Relaxed structures from a DFT study of Ge on Cu's site at the 1/2⟨110⟩ 60° dislocation in Cu (Fm-3m)

They can include metastable forms and reference structures, such as a clean host or a free molecule. Learned potentials proposed many of the starting structures, and made any amorphous part.

The defect in the dipole's cell (Cu629Ge), relaxed in PBEsol with the first 423 atoms held:
630
Lattice="38.3183 0 -0.6299 1.134 24.7042 0.6525 0 0 7.559" pbc="T T T"
Cu 37.302 9.267 -0.253
Cu 34.447 11.239 -0.177
Cu 31.819 0.883 -0.057
Cu 25.798 4.902 -0.086
Cu 21.376 4.965 -0.121
Cu 16.905 5.121 -0.135
Cu 22.924 6.986 -0.073
Cu 27.272 6.958 -0.053
Cu 31.613 7.018 -0.056
Cu 18.603 7.118 -0.092
Cu 35.933 7.139 -0.117
Cu 33.022 9.123 -0.106
Cu 30.176 11.139 -0.064
Cu 36.321 1.027 0.007
Cu 33.232 2.956 -0.027
Cu 37.722 3.107 0.033
Cu 30.205 4.933 -0.049
Cu 34.618 5.036 -0.019
Cu 24.434 9.028 -0.037
Cu 28.729 9.04 -0.048
Cu 20.152 9.137 -0.045
Cu 1.882 7.311 0.271
Cu 34.638 21.572 0.59
Cu 36.044 23.65 0.636
Cu 2.519 1.179 0.718
Cu 0.779 5.183 0.729
Cu 37.773 19.651 0.664
Cu 39.147 21.733 0.676
Cu 3.948 3.23 0.837
Cu 36.519 17.538 0.844
Cu 7.054 1.239 0.867
Cu 38.01 13.446 0.908
Cu 11.574 1.232 0.953
Cu 8.514 3.272 1.002
Cu 5.376 5.264 1.049
Cu 36.582 11.314 0.997
Cu 35.155 15.408 1.004
Cu 13.071 3.241 1.051
Cu 19.151 5.034 1.129
Cu 14.624 5.216 1.125
Cu 9.965 5.306 1.124
Cu 38.073 7.225 1.056
Cu 35.164 9.186 1.094
Cu 33.741 13.292 1.095
Cu 34.068 0.947 1.237
Cu 31.001 2.902 1.207
Cu 23.59 4.921 1.154
Cu 28.002 4.907 1.194
Cu 32.408 4.977 1.225
Cu 20.756 7.04 1.176
Cu 25.098 6.959 1.198
Cu 29.444 6.98 1.209
Cu 33.777 7.071 1.185
Cu 16.478 7.215 1.163
Cu 8.213 7.37 1.197
Cu 12.332 7.409 1.169
Cu 26.582 9.021 1.222
Cu 22.288 9.067 1.22
Cu 30.876 9.075 1.191
Cu 18.027 9.23 1.212
Cu 13.807 9.441 1.219
Cu 9.595 9.493 1.25
Cu 32.311 11.181 1.15
Cu 35.471 3.026 1.258
Cu 36.843 5.107 1.274
Cu 5.38 9.435 1.33
Cu 6.79 11.538 1.327
Cu 15.279 11.455 1.26
Cu 11.032 11.574 1.276
Cu 8.23 13.638 1.325
Cu 12.496 13.624 1.302
Cu 9.696 15.72 1.333
Cu 13.987 15.659 1.337
Cu 6.839 17.767 1.347
Cu 3.883 19.775 1.335
Cu 2.234 23.81 1.326
Cu 4.005 7.338 1.35
Cu 2.533 11.462 1.442
Cu 3.964 13.57 1.393
Cu 1.111 15.571 1.445
Cu 5.401 15.675 1.358
Cu 2.503 17.683 1.365
Cu 11.186 17.778 1.36
Cu 8.288 19.837 1.367
Cu 12.703 19.811 1.406
Cu 5.296 21.849 1.355
Cu 9.753 21.882 1.421
Cu 6.732 23.905 1.412
Cu 1.119 9.351 1.524
Cu 14.21 21.822 1.469
Cu 11.227 23.913 1.505
Cu 0.26 1.11 1.93
Cu 35.528 19.575 1.856
Cu 36.899 21.653 1.904
Cu 33.785 23.576 1.852
Cu 38.3 23.733 1.927
Cu 1.669 3.186 1.986
Cu 38.663 17.619 2.031
Cu 4.785 1.219 2.052
Cu 9.318 1.248 2.18
Cu 13.827 1.177 2.232
Cu 6.231 3.251 2.2
Cu 3.078 5.236 2.17
Cu 38.716 11.397 2.162
Cu 37.29 15.494 2.156
Cu 34.39 17.446 2.242
Cu 15.343 3.156 2.32
Cu 10.794 3.279 2.294
Cu 37.302 9.267 2.267
Cu 34.447 11.239 2.343
Cu 35.876 13.363 2.262
Cu 25.798 4.902 2.434
Cu 21.376 4.965 2.399
Cu 16.905 5.121 2.384
Cu 7.662 5.286 2.365
Cu 12.299 5.29 2.387
Cu 22.924 6.986 2.447
Cu 18.603 7.118 2.427
Cu 35.933 7.139 2.403
Cu 14.389 7.326 2.424
Cu 10.282 7.41 2.438
Cu 33.022 9.123 2.414
Cu 31.819 0.883 2.463
Cu 36.321 1.027 2.526
Cu 33.232 2.956 2.492
Cu 30.205 4.933 2.47
Cu 34.618 5.036 2.501
Cu 27.272 6.958 2.466
Cu 31.613 7.018 2.463
Cu 6.117 7.343 2.503
Cu 24.434 9.028 2.483
Cu 28.729 9.04 2.472
Cu 20.152 9.137 2.475
Cu 15.915 9.339 2.473
Cu 7.49 9.461 2.54
Cu 11.7 9.499 2.49
Cu 30.176 11.139 2.456
Cu 17.398 11.351 2.517
Cu 13.156 11.537 2.525
Cu 37.722 3.107 2.552
Cu 4.665 11.505 2.634
Cu 8.911 11.566 2.556
Cu 6.098 13.609 2.611
Cu 10.362 13.648 2.569
Cu 14.627 13.561 2.56
Cu 7.548 15.706 2.6
Cu 11.843 15.705 2.593
Cu 4.669 17.732 2.61
Cu 13.359 17.744 2.632
Cu 9.011 17.784 2.611
Cu 1.675 19.72 2.579
Cu 6.086 19.815 2.609
Cu 10.493 19.836 2.647
Cu 3.066 21.799 2.589
Cu 7.524 21.876 2.647
Cu 4.482 23.87 2.623
Cu 3.256 9.406 2.669
Cu 1.828 13.517 2.715
Cu 3.254 15.63 2.651
Cu 11.98 21.866 2.709
Cu 8.982 23.918 2.724
Cu 1.882 7.311 2.79
Cu 13.468 23.881 2.791
Cu 34.638 21.572 3.11
Cu 2.519 1.179 3.238
Cu 0.779 5.183 3.249
Cu 37.773 19.651 3.183
Cu 39.147 21.733 3.195
Cu 36.044 23.65 3.156
Cu 7.054 1.239 3.387
Cu 3.948 3.23 3.357
Cu 38.01 13.446 3.427
Cu 36.519 17.538 3.364
Cu 11.574 1.232 3.472
Cu 8.514 3.272 3.521
Cu 36.582 11.314 3.517
Cu 35.155 15.408 3.524
Cu 13.071 3.241 3.571
Cu 19.151 5.034 3.649
Cu 14.624 5.216 3.644
Cu 5.376 5.264 3.569
Cu 9.965 5.306 3.644
Cu 38.073 7.225 3.576
Cu 35.164 9.186 3.614
Cu 33.741 13.292 3.615
Cu 31.001 2.902 3.727
Cu 23.59 4.921 3.674
Cu 28.002 4.907 3.713
Cu 32.408 4.977 3.744
Cu 20.756 7.04 3.696
Cu 25.098 6.959 3.718
Cu 29.444 6.98 3.729
Cu 33.777 7.071 3.705
Cu 16.478 7.215 3.683
Cu 8.213 7.37 3.717
Cu 12.332 7.409 3.689
Cu 26.582 9.021 3.741
Cu 22.288 9.067 3.739
Cu 30.876 9.075 3.711
Cu 18.027 9.23 3.732
Cu 13.807 9.441 3.739
Cu 32.311 11.181 3.669
Cu 34.068 0.947 3.757
Cu 35.471 3.026 3.777
Cu 36.843 5.107 3.793
Cu 5.38 9.435 3.849
Cu 9.595 9.493 3.769
Cu 6.79 11.538 3.847
Cu 15.279 11.455 3.779
Cu 11.032 11.574 3.796
Cu 8.23 13.638 3.844
Cu 12.496 13.624 3.822
Cu 2.234 23.81 3.846
Cu 4.005 7.338 3.87
Cu 3.964 13.57 3.913
Cu 5.401 15.675 3.878
Cu 9.696 15.72 3.853
Cu 13.987 15.659 3.857
Cu 2.503 17.683 3.885
Cu 6.839 17.767 3.866
Cu 11.186 17.778 3.88
Cu 3.883 19.775 3.854
Cu 8.288 19.837 3.887
Cu 12.703 19.811 3.925
Cu 5.296 21.849 3.875
Cu 9.753 21.882 3.941
Cu 6.732 23.905 3.932
Cu 1.119 9.351 4.043
Cu 2.533 11.462 3.961
Cu 1.111 15.571 3.965
Cu 14.21 21.822 3.989
Cu 11.227 23.913 4.024
Cu 0.26 1.11 4.449
Cu 35.528 19.575 4.376
Cu 36.899 21.653 4.424
Cu 33.785 23.576 4.372
Cu 38.3 23.733 4.447
Cu 1.669 3.186 4.505
Cu 38.663 17.619 4.55
Cu 4.785 1.219 4.571
Cu 9.318 1.248 4.7
Cu 6.231 3.251 4.719
Cu 3.078 5.236 4.69
Cu 38.716 11.397 4.681
Cu 37.29 15.494 4.676
Cu 13.827 1.177 4.751
Cu 15.343 3.156 4.84
Cu 10.794 3.279 4.814
Cu 37.302 9.267 4.786
Cu 35.876 13.363 4.781
Cu 34.39 17.446 4.762
Cu 21.376 4.965 4.919
Cu 16.905 5.121 4.904
Cu 7.662 5.286 4.885
Cu 12.299 5.29 4.907
Cu 18.603 7.118 4.947
Cu 35.933 7.139 4.922
Cu 14.389 7.326 4.943
Cu 33.022 9.123 4.934
Cu 34.447 11.239 4.862
Cu 31.819 0.883 4.982
Cu 36.321 1.027 5.046
Cu 33.232 2.956 5.012
Cu 25.798 4.902 4.953
Cu 30.205 4.933 4.99
Cu 34.618 5.036 5.02
Cu 22.924 6.986 4.966
Cu 27.272 6.958 4.986
Cu 31.613 7.018 4.983
Cu 6.117 7.343 5.022
Cu 10.282 7.41 4.958
Cu 24.434 9.028 5.003
Cu 28.729 9.04 4.992
Cu 20.152 9.137 4.994
Cu 15.915 9.339 4.992
Cu 11.7 9.499 5.01
Cu 30.176 11.139 4.975
Cu 17.398 11.351 5.037
Cu 13.156 11.537 5.045
Cu 37.722 3.107 5.072
Cu 7.49 9.461 5.06
Cu 8.911 11.566 5.076
Cu 6.098 13.609 5.131
Cu 10.362 13.648 5.089
Cu 14.627 13.561 5.08
Cu 7.548 15.706 5.12
Cu 11.843 15.705 5.113
Cu 4.669 17.732 5.129
Cu 9.011 17.784 5.13
Cu 1.675 19.72 5.099
Cu 6.086 19.815 5.129
Cu 3.066 21.799 5.109
Cu 4.482 23.87 5.142
Cu 3.256 9.406 5.188
Cu 4.665 11.505 5.153
Cu 1.828 13.517 5.234
Cu 3.254 15.63 5.17
Cu 13.359 17.744 5.151
Cu 10.493 19.836 5.167
Cu 7.524 21.876 5.167
Cu 11.98 21.866 5.229
Cu 8.982 23.918 5.244
Cu 1.882 7.311 5.31
Cu 13.468 23.881 5.311
Cu 34.638 21.571 5.63
Cu 37.773 19.651 5.703
Cu 39.147 21.733 5.715
Cu 36.044 23.65 5.675
Cu 2.519 1.179 5.758
Cu 0.779 5.183 5.768
Cu 7.054 1.239 5.907
Cu 3.948 3.23 5.877
Cu 38.01 13.446 5.947
Cu 36.519 17.538 5.883
Cu 11.574 1.232 5.992
Cu 8.514 3.272 6.041
Cu 36.582 11.314 6.036
Cu 35.155 15.408 6.043
Cu 13.071 3.241 6.09
Cu 5.376 5.264 6.088
Cu 38.073 7.225 6.096
Cu 35.164 9.186 6.133
Cu 33.741 13.292 6.134
Cu 31.001 2.902 6.247
Cu 23.59 4.921 6.194
Cu 28.002 4.907 6.233
Cu 19.151 5.034 6.168
Cu 14.624 5.216 6.164
Cu 9.965 5.306 6.164
Cu 20.756 7.04 6.215
Cu 25.098 6.959 6.237
Cu 29.444 6.98 6.249
Cu 33.777 7.071 6.224
Cu 16.478 7.215 6.202
Cu 8.213 7.37 6.236
Cu 12.332 7.409 6.209
Cu 30.876 9.075 6.231
Cu 32.311 11.181 6.189
Cu 34.068 0.947 6.277
Cu 35.471 3.026 6.297
Cu 32.408 4.977 6.264
Cu 36.843 5.107 6.313
Cu 26.582 9.021 6.261
Cu 22.288 9.067 6.259
Cu 18.027 9.23 6.251
Cu 13.807 9.441 6.258
Cu 9.595 9.493 6.289
Cu 15.279 11.455 6.299
Cu 11.032 11.574 6.316
Cu 12.496 13.624 6.342
Cu 4.005 7.338 6.389
Cu 5.38 9.435 6.369
Cu 6.79 11.538 6.367
Cu 3.964 13.57 6.433
Cu 8.23 13.638 6.364
Cu 5.401 15.675 6.397
Cu 9.696 15.72 6.373
Cu 13.987 15.659 6.377
Cu 2.503 17.683 6.404
Cu 6.839 17.767 6.386
Cu 11.186 17.778 6.4
Cu 3.883 19.775 6.374
Cu 8.288 19.837 6.406
Cu 12.703 19.811 6.445
Cu 5.296 21.849 6.395
Cu 2.234 23.81 6.365
Cu 2.533 11.462 6.481
Cu 1.111 15.571 6.484
Cu 14.21 21.822 6.509
Cu 9.753 21.882 6.461
Cu 6.732 23.905 6.452
Cu 11.227 23.913 6.544
Cu 1.119 9.351 6.563
Cu 35.528 19.575 6.895
Cu 36.899 21.653 6.944
Cu 33.785 23.576 6.892
Cu 0.26 1.11 6.969
Cu 1.669 3.186 7.025
Cu 38.3 23.733 6.966
Cu 4.785 1.219 7.091
Cu 38.663 17.619 7.07
Cu 9.318 1.248 7.22
Cu 6.231 3.251 7.239
Cu 3.078 5.236 7.209
Cu 38.716 11.397 7.201
Cu 37.29 15.494 7.196
Cu 13.827 1.177 7.271
Cu 10.794 3.279 7.334
Cu 35.876 13.363 7.301
Cu 34.39 17.446 7.281
Cu 15.343 3.156 7.359
Cu 7.662 5.286 7.405
Cu 12.299 5.29 7.426
Cu 6.117 7.343 7.542
Cu 14.389 7.326 7.463
Cu 10.282 7.41 7.478
Cu 15.915 9.339 7.512
Cu 11.7 9.499 7.53
Cu 7.49 9.461 7.58
Cu 17.398 11.351 7.556
Cu 13.156 11.537 7.565
Cu 8.911 11.566 7.595
Cu 10.362 13.648 7.61
Cu 14.627 13.561 7.599
Cu 7.548 15.706 7.64
Cu 11.843 15.705 7.633
Cu 4.669 17.732 7.649
Cu 1.675 19.72 7.619
Cu 6.086 19.815 7.648
Cu 3.066 21.799 7.628
Cu 3.256 9.406 7.708
Cu 4.665 11.505 7.673
Cu 6.098 13.609 7.651
Cu 3.254 15.63 7.69
Cu 13.359 17.744 7.671
Cu 9.011 17.784 7.651
Cu 10.493 19.836 7.686
Cu 7.524 21.876 7.688
Cu 11.98 21.866 7.75
Cu 4.482 23.87 7.662
Cu 1.828 13.517 7.754
Cu 8.982 23.918 7.763
Cu 13.468 23.881 7.83
Cu 18.337 0.994 -0.262
Cu 27.321 0.826 -0.156
Cu 22.831 0.853 -0.228
Cu 19.851 2.972 -0.183
Cu 24.317 2.87 -0.147
Cu 28.773 2.87 -0.083
Cu 31.608 13.243 -0.092
Cu 25.912 11.09 -0.017
Cu 21.645 11.158 -0.004
Cu 23.115 13.184 0.029
Cu 27.361 13.178 -0.007
Cu 28.779 15.285 0.004
Cu 30.157 17.396 0.031
Cu 24.567 15.231 0.062
Cu 20.346 15.363 0.082
Cu 25.99 17.315 0.108
Cu 21.84 17.358 0.13
Ge 24.048 19.456 0.172
Cu 28.67 19.46 0.199
Cu 20.944 21.566 0.241
Cu 25.545 21.471 0.272
Cu 22.472 23.551 0.329
Cu 33.242 19.514 0.437
Cu 30.09 21.497 0.38
Cu 26.993 23.498 0.387
Cu 31.527 23.531 0.526
Cu 20.587 0.909 1.011
Cu 16.082 1.09 0.986
Cu 25.074 0.825 1.06
Cu 22.087 2.906 1.092
Cu 26.545 2.858 1.142
Cu 17.604 3.059 1.067
Cu 29.572 0.844 1.158
Cu 28.044 11.107 1.225
Cu 29.481 13.208 1.219
Cu 30.892 15.309 1.21
Cu 32.268 17.402 1.165
Cu 23.778 11.104 1.253
Cu 19.519 11.245 1.256
Cu 25.24 13.161 1.276
Cu 20.992 13.259 1.296
Cu 16.752 13.47 1.3
Cu 26.674 15.248 1.3
Cu 22.46 15.272 1.335
Cu 18.24 15.484 1.344
Cu 28.057 17.377 1.349
Cu 23.912 17.318 1.382
Cu 19.78 17.498 1.395
Cu 15.52 17.683 1.383
Cu 26.408 19.435 1.443
Cu 21.648 19.494 1.441
Cu 17.142 19.687 1.429
Cu 30.943 19.481 1.532
Cu 23.217 21.499 1.524
Cu 18.69 21.662 1.493
Cu 15.712 23.816 1.549
Cu 27.813 21.48 1.57
Cu 24.729 23.501 1.611
Cu 20.216 23.632 1.576
Cu 29.259 23.51 1.708
Cu 32.366 21.517 1.75
Cu 22.831 0.85 2.291
Cu 18.337 0.994 2.258
Cu 19.851 2.971 2.337
Cu 27.321 0.825 2.364
Cu 24.317 2.869 2.373
Cu 28.773 2.869 2.437
Cu 31.608 13.243 2.428
Cu 33.019 15.343 2.381
Cu 25.912 11.09 2.503
Cu 21.646 11.16 2.516
Cu 23.117 13.186 2.548
Cu 27.361 13.178 2.513
Cu 28.78 15.285 2.524
Cu 18.871 13.362 2.559
Cu 24.568 15.238 2.579
Cu 20.351 15.371 2.602
Cu 16.119 15.583 2.602
Cu 25.975 17.333 2.632
Cu 30.156 17.398 2.552
Cu 17.665 17.601 2.649
Cu 21.858 17.378 2.654
Cu 24.034 19.443 2.702
Cu 28.666 19.46 2.721
Cu 19.388 19.598 2.695
Cu 14.917 19.761 2.68
Cu 16.445 21.752 2.743
Cu 25.527 21.466 2.799
Cu 20.953 21.564 2.762
Cu 17.961 23.728 2.822
Cu 30.086 21.496 2.9
Cu 26.991 23.496 2.908
Cu 22.471 23.552 2.85
Cu 33.242 19.514 2.956
Cu 31.525 23.53 3.045
Cu 20.587 0.908 3.532
Cu 16.083 1.09 3.506
Cu 25.073 0.823 3.58
Cu 22.087 2.906 3.611
Cu 17.603 3.059 3.587
Cu 29.57 0.843 3.677
Cu 26.544 2.857 3.662
Cu 28.044 11.107 3.745
Cu 29.481 13.209 3.739
Cu 30.892 15.309 3.729
Cu 32.268 17.402 3.684
Cu 23.779 11.106 3.772
Cu 19.519 11.246 3.776
Cu 25.24 13.165 3.795
Cu 20.992 13.26 3.816
Cu 16.752 13.47 3.82
Cu 26.674 15.25 3.819
Cu 22.46 15.273 3.854
Cu 18.24 15.484 3.864
Cu 23.917 17.316 3.903
Cu 28.054 17.378 3.867
Cu 19.78 17.498 3.913
Cu 15.522 17.684 3.902
Cu 17.142 19.688 3.949
Cu 26.37 19.436 3.952
Cu 21.693 19.502 3.952
Cu 23.234 21.49 4.03
Cu 18.694 21.663 4.012
Cu 30.945 19.481 4.052
Cu 27.807 21.473 4.089
Cu 24.728 23.504 4.133
Cu 20.216 23.632 4.094
Cu 15.712 23.816 4.069
Cu 29.255 23.507 4.228
Cu 32.366 21.517 4.27
Cu 22.831 0.85 4.812
Cu 18.337 0.994 4.777
Cu 27.32 0.825 4.884
Cu 24.317 2.869 4.892
Cu 19.851 2.971 4.856
Cu 31.608 13.243 4.948
Cu 33.019 15.343 4.901
Cu 28.772 2.869 4.956
Cu 25.912 11.091 5.022
Cu 21.645 11.159 5.035
Cu 27.361 13.177 5.033
Cu 28.779 15.285 5.043
Cu 23.116 13.187 5.068
Cu 18.871 13.362 5.078
Cu 24.569 15.235 5.101
Cu 20.35 15.371 5.121
Cu 16.12 15.583 5.122
Cu 25.975 17.335 5.149
Cu 30.156 17.397 5.07
Cu 21.857 17.38 5.165
Cu 17.665 17.601 5.17
Cu 24.035 19.443 5.195
Cu 28.67 19.46 5.236
Cu 19.39 19.598 5.209
Cu 14.917 19.761 5.2
Cu 25.531 21.467 5.302
Cu 20.955 21.565 5.278
Cu 16.445 21.752 5.262
Cu 17.962 23.728 5.342
Cu 30.089 21.496 5.42
Cu 22.472 23.549 5.369
Cu 26.989 23.496 5.428
Cu 33.242 19.514 5.476
Cu 31.525 23.53 5.565
Cu 16.083 1.09 6.025
Cu 25.072 0.825 6.099
Cu 20.587 0.909 6.051
Cu 22.087 2.907 6.131
Cu 17.604 3.058 6.107
Cu 29.572 0.844 6.197
Cu 26.543 2.858 6.182
Cu 30.892 15.309 6.249
Cu 32.268 17.401 6.204
Cu 23.778 11.105 6.292
Cu 28.044 11.106 6.265
Cu 19.518 11.245 6.296
Cu 25.24 13.161 6.315
Cu 29.481 13.208 6.258
Cu 20.991 13.258 6.335
Cu 16.752 13.47 6.339
Cu 26.674 15.249 6.336
Cu 22.459 15.273 6.373
Cu 18.24 15.485 6.383
Cu 23.913 17.314 6.421
Cu 28.058 17.377 6.385
Cu 19.78 17.498 6.431
Cu 15.52 17.683 6.422
Cu 26.408 19.435 6.462
Cu 21.649 19.494 6.465
Cu 17.142 19.687 6.469
Cu 23.221 21.493 6.541
Cu 18.691 21.662 6.53
Cu 30.944 19.481 6.572
Cu 27.814 21.48 6.607
Cu 20.216 23.632 6.614
Cu 15.712 23.816 6.588
Cu 24.729 23.502 6.652
Cu 29.259 23.51 6.748
Cu 32.367 21.517 6.789
Cu 33.019 15.343 7.42
Cu 18.87 13.36 7.598
Cu 16.119 15.582 7.642
Cu 17.664 17.599 7.689
Cu 19.385 19.596 7.732
Cu 14.916 19.761 7.719
Cu 16.445 21.752 7.782
Cu 17.962 23.727 7.861
